Relaxed structures: Pm-3m LaAlO3(100) on C2/c BiVO4(010)

4 cells of LaAlO3(100) on 2 of BiVO4(010), with [001] along [100]; the film is strained by −4.1% and −4.3% in the plane and +3.5% along its normal. The learned potential PET-MAD placed the film on the substrate, for up to three pairs of terminations. DFT then relaxed up to 6 Å on each side of the interface, with the rest of the substrate held and the rest of the film rigid, and the same atoms of each slab alone.

The strained slab of Pm-3m LaAlO3(100) alone (20 Al, 20 La and 60 O atoms), relaxed in r2SCAN+rVV10:
100
Lattice="-5.1087 5.1177 0 -5.112 -5.1177 0 0 0 33.6" pbc="T T F"
O -4.899 -1.33 7.206
La -3.686 -0.116 8.545
La -6.079 -2.512 8.617
O -1.077 -0.049 8.624
O -3.618 2.497 8.624
O -3.395 -2.785 8.81
O -6.35 0.178 8.81
La -8.697 -0.016 8.92
La -6.138 2.546 8.882
O -4.72 -1.151 10.532
O -5.061 -3.719 10.655
Al -3.607 -2.604 10.712
O -7.284 -1.491 10.655
Al -6.17 -0.035 10.712
Al -1.09 -0.016 10.668
Al -3.585 2.485 10.668
O -4.732 3.953 10.671
O -2.149 -1.499 10.75
O -2.522 1.051 10.755
O -5.066 1.425 10.751
O -7.623 1.059 10.93
La -6.188 -2.621 12.687
O -3.679 -2.555 12.67
La -8.741 -0.062 12.731
O -6.122 -0.108 12.67
O -1.038 -0.051 12.674
La -3.615 -0.046 12.679
La -6.177 2.507 12.707
O -3.62 2.536 12.674
O -4.899 -3.889 14.645
Al -3.621 -2.61 14.645
O -7.454 -1.331 14.645
O -4.899 -1.331 14.645
O -2.343 -1.33 14.645
Al -6.176 -0.051 14.645
Al -1.065 -0.051 14.645
O -7.453 1.228 14.645
O -4.898 1.228 14.645
O -2.343 1.228 14.645
Al -3.62 2.508 14.645
O -4.897 3.787 14.645
La -6.177 -2.61 16.598
O -3.621 -2.61 16.598
La -8.731 -0.051 16.598
O -6.176 -0.051 16.598
La -3.621 -0.051 16.598
O -1.065 -0.051 16.598
La -6.175 2.508 16.598
O -3.62 2.508 16.598
O -4.899 -3.889 18.551
Al -3.621 -2.61 18.551
O -7.454 -1.331 18.551
O -4.899 -1.331 18.551
O -2.343 -1.33 18.551
Al -6.176 -0.051 18.551
Al -1.065 -0.051 18.551
O -7.453 1.228 18.551
O -4.898 1.228 18.551
O -2.343 1.228 18.551
Al -3.62 2.508 18.551
O -4.897 3.787 18.551
La -6.177 -2.61 20.504
O -3.621 -2.61 20.504
La -8.731 -0.051 20.504
O -6.176 -0.051 20.504
La -3.621 -0.051 20.504
O -1.065 -0.051 20.504
La -6.175 2.508 20.504
O -3.62 2.508 20.504
O -4.894 -1.328 22.346
O -4.895 -3.896 22.445
Al -3.633 -2.6 22.448
O -7.457 -1.33 22.446
O -2.33 -1.343 22.446
Al -6.164 -0.064 22.449
Al -1.057 -0.06 22.425
O -4.907 1.239 22.445
Al -3.628 2.515 22.425
O -4.893 3.79 22.393
O -7.457 1.223 22.541
O -2.346 1.224 22.469
La -6.228 -2.659 24.397
O -3.74 -2.493 24.411
O -6.056 -0.172 24.412
La -8.755 -0.073 24.409
O -1.017 -0.101 24.391
La -3.572 0 24.398
La -6.154 2.533 24.407
O -3.668 2.555 24.39
O -7.452 1.23 26.108
Al -3.535 -2.696 26.235
Al -6.262 0.035 26.236
O -2.342 1.229 26.165
Al -1.084 -0.033 26.314
Al -3.603 2.49 26.313
O -4.899 3.786 26.349
O -4.961 -3.696 26.397
O -7.26 -1.394 26.395
O -2.54 -1.267 26.397
O -4.834 1.033 26.398

The interface (20 Al, 16 Bi, 20 La, 124 O and 16 V atoms), relaxed in r2SCAN+rVV10:
196
Lattice="-5.1087 5.1177 0 -5.112 -5.1177 0 0 0 56" pbc="T T F"
O -7.814 1.825 7.033
O -2.704 1.825 7.033
O -4.989 -1.79 7.062
O -4.987 3.327 7.062
V -3.837 -2.558 7.988
Bi -6.379 -0.02 8.019
Bi -1.269 -0.02 8.019
V -3.836 2.559 7.988
O -4.661 -3.889 8.874
O -8.112 -1.245 8.886
O -3.001 -1.245 8.886
O -4.659 1.229 8.874
O -5.63 -1.258 9.832
O -7.146 1.259 9.831
O -2.035 1.259 9.831
O -5.629 3.86 9.832
V -6.392 -2.56 10.73
Bi -8.941 0.001 10.734
Bi -3.83 0.001 10.734
V -6.391 2.558 10.73
O -5.154 -3.247 11.671
O -7.625 -1.872 11.675
O -2.515 -1.872 11.675
O -5.153 1.871 11.671
O -5.111 -0.724 12.762
O -7.665 0.723 12.762
O -2.555 0.723 12.762
O -5.109 4.394 12.762
Bi -3.834 -2.559 13.683
V -6.388 0 13.678
V -1.278 0 13.678
Bi -3.832 2.559 13.683
O -5.676 -3.847 14.6
O -7.101 -1.271 14.6
O -1.991 -1.271 14.6
O -5.675 1.271 14.6
O -4.546 -1.271 15.668
O -8.23 1.271 15.668
O -3.12 1.271 15.668
O -4.544 3.847 15.668
Bi -6.389 -2.559 16.585
V -8.943 0 16.59
V -3.833 0 16.59
Bi -6.387 2.559 16.585
O -5.112 -4.394 17.506
O -7.666 -0.724 17.506
O -2.556 -0.723 17.506
O -5.11 0.723 17.506
O -5.111 -1.835 18.544
O -7.665 1.835 18.544
O -2.555 1.835 18.544
O -5.109 3.282 18.544
V -3.834 -2.559 19.46
Bi -6.388 0 19.465
Bi -1.278 0 19.465
V -3.832 2.559 19.46
O -4.547 -3.829 20.382
O -8.231 -1.288 20.382
O -3.12 -1.288 20.382
O -4.545 1.288 20.382
O -5.676 -1.288 21.45
O -7.1 1.288 21.45
O -1.99 1.288 21.45
O -5.674 3.829 21.45
V -6.389 -2.559 22.372
Bi -8.943 0 22.367
Bi -3.833 0 22.367
V -6.387 2.559 22.372
O -5.112 -3.282 23.288
O -7.666 -1.835 23.288
O -2.555 -1.835 23.288
O -5.11 1.835 23.288
O -5.14 -0.69 24.344
O -7.641 0.712 24.318
O -2.531 0.703 24.341
O -5.106 4.406 24.353
Bi -3.875 -2.509 25.266
V -6.425 -0.005 25.267
V -1.261 -0.032 25.273
Bi -3.772 2.453 25.279
O -1.948 -1.379 26.15
O -5.656 -3.912 26.2
O -7.173 -1.272 26.159
O -5.729 1.298 26.204
O -4.635 -1.289 27.136
O -3.214 0.98 27.098
O -8.239 1.292 27.16
O -4.582 3.76 27.361
Bi -6.344 2.544 27.979
V -8.918 0.031 28.11
Bi -6.182 -2.415 28.219
V -3.845 -0.052 28.288
O -7.611 -0.583 29.012
O -2.406 -0.625 29.029
O -4.903 -4.305 29.153
O -4.759 1.191 29.172
O -4.958 -1.405 29.584
La -6.351 -0.141 31.233
O -6.512 2.399 31.229
O -6.612 -2.801 31.292
La -3.898 -2.686 31.34
O -8.907 -0.207 31.394
La -1.327 -0.125 31.36
La -3.9 2.409 31.406
O -3.722 -0.064 31.462
O -4.975 -3.817 33.245
O -5.338 -1.274 33.182
Al -6.443 -2.727 33.314
O -2.784 -1.647 33.34
Al -8.964 -0.169 33.274
Al -3.859 -0.163 33.313
O -7.508 0.923 33.336
O -4.977 1.305 33.295
Al -6.447 2.384 33.318
O -5.34 3.839 33.261
O -7.894 -1.648 33.394
O -2.397 0.928 33.442
O -6.375 -2.713 35.282
La -3.869 -2.748 35.305
O -9.013 -0.168 35.27
La -6.436 -0.184 35.283
O -3.918 -0.198 35.269
La -1.311 -0.185 35.307
O -6.409 2.388 35.281
La -3.867 2.375 35.307
O -5.151 -4.02 37.248
Al -6.428 -2.741 37.248
O -7.706 -1.461 37.248
O -5.15 -1.461 37.248
O -2.595 -1.461 37.248
Al -8.983 -0.182 37.248
Al -3.872 -0.182 37.248
O -7.705 1.098 37.248
O -5.15 1.098 37.248
O -2.594 1.098 37.248
Al -6.427 2.377 37.248
O -5.149 3.656 37.248
O -6.428 -2.741 39.2
La -3.873 -2.741 39.2
O -8.983 -0.182 39.2
La -6.428 -0.182 39.2
O -3.872 -0.182 39.2
La -1.317 -0.182 39.2
O -6.427 2.377 39.2
La -3.872 2.377 39.2
O -5.151 -4.02 41.153
Al -6.428 -2.741 41.153
O -7.706 -1.461 41.153
O -5.15 -1.461 41.153
O -2.595 -1.461 41.153
Al -8.983 -0.182 41.153
Al -3.872 -0.182 41.153
O -7.705 1.098 41.153
O -5.15 1.098 41.153
O -2.594 1.098 41.153
Al -6.427 2.377 41.153
O -5.149 3.656 41.153
O -6.428 -2.741 43.106
La -3.873 -2.741 43.106
O -8.983 -0.182 43.106
La -6.428 -0.182 43.106
O -3.872 -0.182 43.106
La -1.317 -0.182 43.106
O -6.427 2.377 43.106
La -3.872 2.377 43.106
O -5.146 -1.464 44.949
O -5.161 -4.031 45.048
O -7.709 -1.462 45.048
O -2.582 -1.448 45.048
Al -8.991 -0.189 45.028
O -5.146 1.104 45.048
Al -6.418 2.386 45.028
O -5.144 3.654 44.996
Al -6.416 -2.728 45.051
Al -3.884 -0.192 45.051
O -7.708 1.102 45.071
O -2.598 1.103 45.143
La -3.825 -2.792 47.001
O -6.309 -2.619 47.015
O -3.991 -0.299 47.013
O -9.032 -0.229 46.993
La -1.296 -0.207 47.01
La -6.479 -0.133 47
O -6.378 2.427 46.994
La -3.896 2.399 47.011
O -2.593 1.096 48.71
Al -6.515 -2.827 48.839
Al -3.786 -0.096 48.838
O -7.704 1.097 48.767
Al -8.966 -0.164 48.916
Al -6.445 2.359 48.916
O -5.087 -3.824 49.001
O -2.792 -1.525 49
O -7.511 -1.398 48.998
O -5.211 0.905 48.999
O -5.15 3.658 48.952

The interface (20 Al, 16 Bi, 20 La, 124 O and 16 V atoms), relaxed in r2SCAN+rVV10:
196
Lattice="-5.1087 5.1177 0 -5.112 -5.1177 0 0 0 57.6" pbc="T T F"
O -4.989 -1.79 7.326
O -7.814 1.825 7.297
O -2.704 1.825 7.297
O -4.987 3.327 7.326
V -3.837 -2.558 8.252
Bi -6.379 -0.02 8.283
Bi -1.269 -0.02 8.283
V -3.836 2.559 8.252
O -4.661 -3.889 9.138
O -8.112 -1.245 9.149
O -3.001 -1.245 9.149
O -4.659 1.229 9.138
O -5.63 -1.258 10.096
O -7.146 1.259 10.095
O -2.035 1.259 10.095
O -5.629 3.86 10.096
V -6.392 -2.56 10.994
Bi -8.941 0.001 10.998
Bi -3.83 0.001 10.998
V -6.391 2.558 10.994
O -5.154 -3.247 11.934
O -7.625 -1.872 11.939
O -2.515 -1.872 11.939
O -5.153 1.871 11.934
O -5.111 -0.724 13.026
O -7.665 0.723 13.026
O -2.555 0.723 13.026
O -5.109 4.394 13.026
Bi -3.834 -2.559 13.947
V -6.388 0 13.942
V -1.278 0 13.942
Bi -3.832 2.559 13.947
O -5.676 -3.847 14.864
O -7.101 -1.271 14.864
O -1.991 -1.271 14.864
O -5.675 1.271 14.864
O -4.546 -1.271 15.932
O -8.23 1.271 15.932
O -3.12 1.271 15.932
O -4.544 3.847 15.932
Bi -6.389 -2.559 16.849
Bi -6.387 2.559 16.849
V -8.943 0 16.854
V -3.833 0 16.854
O -5.112 -4.394 17.77
O -7.666 -0.724 17.77
O -2.556 -0.723 17.77
O -5.11 0.723 17.77
O -5.111 -1.835 18.808
O -7.665 1.835 18.808
O -2.555 1.835 18.808
O -5.109 3.282 18.808
V -3.834 -2.559 19.724
Bi -6.388 0 19.729
Bi -1.278 0 19.729
V -3.832 2.559 19.724
O -4.547 -3.829 20.646
O -8.231 -1.288 20.646
O -3.12 -1.288 20.646
O -4.545 1.288 20.646
O -5.676 -1.288 21.714
O -7.1 1.288 21.714
O -1.99 1.288 21.714
O -5.674 3.829 21.714
V -6.389 -2.559 22.636
Bi -8.943 0 22.631
Bi -3.833 0 22.631
V -6.387 2.559 22.636
O -5.112 -3.282 23.552
O -7.666 -1.835 23.552
O -2.555 -1.835 23.552
O -5.11 1.835 23.552
O -2.549 0.748 24.548
O -5.13 -0.709 24.58
O -7.687 0.756 24.594
O -5.135 4.402 24.57
Bi -3.794 2.496 25.448
Bi -3.796 -2.634 25.469
V -6.398 -0.025 25.519
V -1.296 -0.032 25.511
O -5.63 -3.962 26.449
O -1.952 -1.372 26.388
O -7.075 -1.335 26.405
O -5.643 1.158 26.474
O -3.059 0.992 27.142
O -8.203 1.099 27.302
O -4.573 3.772 27.741
O -4.596 -1.342 27.916
V -8.833 0.026 28.404
V -3.688 0.079 28.378
Bi -6.314 -2.529 28.58
Bi -6.26 2.654 28.562
O -7.477 -0.602 29.275
O -2.293 -0.477 29.26
O -4.558 1.253 29.287
O -4.762 -4.112 29.393
O -5.881 3.134 30.727
O -6.017 -2.355 30.781
Al -2.236 -0.965 31.139
Al -4.576 -3.425 31.169
Al -7.296 -0.873 31.192
Al -4.621 1.631 31.18
O -3.384 -2.216 31.297
O -5.978 0.395 31.369
O -3.393 2.921 31.417
O -8.636 0.319 31.536
O -3.278 0.412 31.487
O -1.88 -0.942 33.042
O -4.936 -3.434 33.057
La -4.673 -0.867 33.136
La -7.239 1.623 33.148
O -7.094 -0.992 33.214
O -4.808 1.718 33.209
La -2.195 1.683 33.215
La -4.612 4.179 33.226
O -3.512 -2.092 35.041
Al -4.707 -3.471 35.149
O -3.305 0.449 35.068
O -8.417 0.471 35.054
Al -7.21 -0.924 35.159
Al -2.109 -0.926 35.153
O -5.848 0.25 35.203
O -0.741 0.25 35.191
Al -4.708 1.643 35.16
O -6.083 2.808 35.23
O -3.503 3.019 35.165
O -6.063 -2.311 35.254
O -4.686 -3.482 37.116
O -7.241 -0.923 37.116
La -4.686 -0.923 37.116
O -2.13 -0.923 37.116
La -7.24 1.635 37.116
O -4.685 1.635 37.116
La -2.13 1.635 37.116
La -4.684 4.194 37.116
Al -4.686 -3.482 39.068
O -5.964 -2.203 39.068
O -3.408 -2.203 39.068
Al -7.241 -0.923 39.068
Al -2.13 -0.923 39.068
O -8.518 0.356 39.068
O -5.963 0.356 39.068
O -3.408 0.356 39.068
O -0.852 0.356 39.068
Al -4.685 1.635 39.068
O -5.962 2.915 39.068
O -3.407 2.915 39.068
O -4.686 -3.482 41.021
O -7.241 -0.923 41.021
La -4.686 -0.923 41.021
O -2.13 -0.923 41.021
La -7.24 1.635 41.021
O -4.685 1.635 41.021
La -2.13 1.635 41.021
La -4.684 4.194 41.021
Al -4.686 -3.482 42.974
O -5.964 -2.203 42.974
O -3.408 -2.203 42.974
Al -7.241 -0.923 42.974
Al -2.13 -0.923 42.974
O -8.518 0.356 42.974
O -5.963 0.356 42.974
O -3.408 0.356 42.974
O -0.852 0.356 42.974
Al -4.685 1.635 42.974
O -5.962 2.915 42.974
O -3.407 2.915 42.974
O -4.743 -3.54 44.921
O -7.219 -0.903 44.917
La -4.693 -0.921 44.907
O -2.073 -0.866 44.921
La -7.236 1.627 44.908
O -4.705 1.613 44.916
La -2.146 1.646 44.926
La -4.672 4.178 44.926
O -3.415 -2.197 46.645
O -3.412 2.92 46.785
Al -4.684 -3.48 46.864
O -5.962 -2.194 46.881
Al -7.268 -0.95 46.919
Al -2.133 -0.927 46.864
O -8.499 0.368 46.878
O -5.958 0.351 46.918
O -3.414 0.356 46.882
Al -4.658 1.662 46.918
O -5.973 2.897 46.875
O -0.847 0.351 47.06
La -4.679 -0.931 48.658
La -7.242 1.635 48.659
O -4.485 -3.283 48.773
O -2.328 -1.13 48.771
O -7.25 -0.933 48.946
O -4.68 1.642 48.945
La -2.037 1.542 48.983
La -4.784 4.288 48.987
O -0.86 0.357 50.369

The strained slab of Pm-3m LaAlO3(100) alone (20 Al, 20 La and 60 O atoms), relaxed in r2SCAN+rVV10:
100
Lattice="-5.1087 5.1177 0 -5.112 -5.1177 0 0 0 33.6" pbc="T T F"
O -6.041 -2.383 7.193
O -8.762 0.284 7.192
O -6.008 0.373 7.246
O -3.254 0.406 7.192
O -5.919 3.128 7.194
Al -4.627 -3.394 7.348
Al -2.247 -1.012 7.348
Al -7.292 -0.936 7.273
Al -4.7 1.658 7.273
O -3.426 2.906 7.432
O -3.42 -2.22 7.48
O -4.839 -3.6 9.178
O -7.219 -0.873 9.205
La -4.738 -0.9 9.164
O -2.042 -0.798 9.178
La -7.25 1.617 9.181
O -4.763 1.584 9.205
La -2.211 1.689 9.189
La -4.674 4.155 9.188
O -3.563 -2.076 11.059
O -3.557 3.037 11.137
Al -4.726 -3.497 11.163
O -6.115 -2.328 11.168
Al -7.258 -0.918 11.184
Al -2.144 -0.912 11.163
O -5.855 0.219 11.21
O -8.406 0.493 11.153
O -3.31 0.48 11.169
Al -4.719 1.624 11.184
O -6.127 2.774 11.152
O -0.74 0.215 11.253
O -4.711 -3.486 13.128
O -7.265 -0.928 13.128
La -4.71 -0.928 13.128
O -2.155 -0.928 13.128
La -7.264 1.631 13.128
O -4.709 1.631 13.128
La -2.154 1.631 13.128
La -4.708 4.19 13.128
Al -4.711 -3.486 15.081
O -5.988 -2.207 15.081
O -3.433 -2.207 15.081
Al -7.265 -0.928 15.081
Al -2.155 -0.928 15.081
O -8.542 0.352 15.081
O -5.987 0.352 15.081
O -3.432 0.352 15.081
O -0.877 0.352 15.081
Al -4.709 1.631 15.081
O -5.986 2.911 15.081
O -3.431 2.911 15.081
O -4.711 -3.486 17.034
O -7.265 -0.928 17.034
La -4.71 -0.928 17.034
O -2.155 -0.928 17.034
La -7.264 1.631 17.034
O -4.709 1.631 17.034
La -2.154 1.631 17.034
La -4.708 4.19 17.034
Al -4.711 -3.486 18.987
O -5.988 -2.207 18.987
O -3.433 -2.207 18.987
Al -7.265 -0.928 18.987
Al -2.155 -0.928 18.987
O -8.542 0.352 18.987
O -5.987 0.352 18.987
O -3.432 0.352 18.987
O -0.877 0.352 18.987
Al -4.709 1.631 18.987
O -5.986 2.911 18.987
O -3.431 2.911 18.987
O -4.767 -3.544 20.933
O -7.244 -0.907 20.929
La -4.718 -0.925 20.919
O -2.098 -0.87 20.933
La -7.261 1.622 20.92
O -4.729 1.609 20.929
La -2.17 1.642 20.939
La -4.697 4.173 20.938
O -3.439 -2.202 22.658
O -3.436 2.916 22.797
Al -4.708 -3.484 22.877
O -5.986 -2.198 22.894
Al -7.292 -0.955 22.931
Al -2.157 -0.931 22.876
O -5.982 0.347 22.93
O -8.523 0.364 22.891
O -3.439 0.352 22.894
Al -4.683 1.658 22.931
O -5.997 2.893 22.887
O -0.872 0.347 23.072
La -4.703 -0.935 24.67
La -7.267 1.631 24.671
O -4.509 -3.287 24.786
O -2.352 -1.134 24.784
O -7.274 -0.938 24.958
La -2.061 1.538 24.996
O -4.704 1.638 24.957
La -4.808 4.284 24.999
O -0.884 0.353 26.382
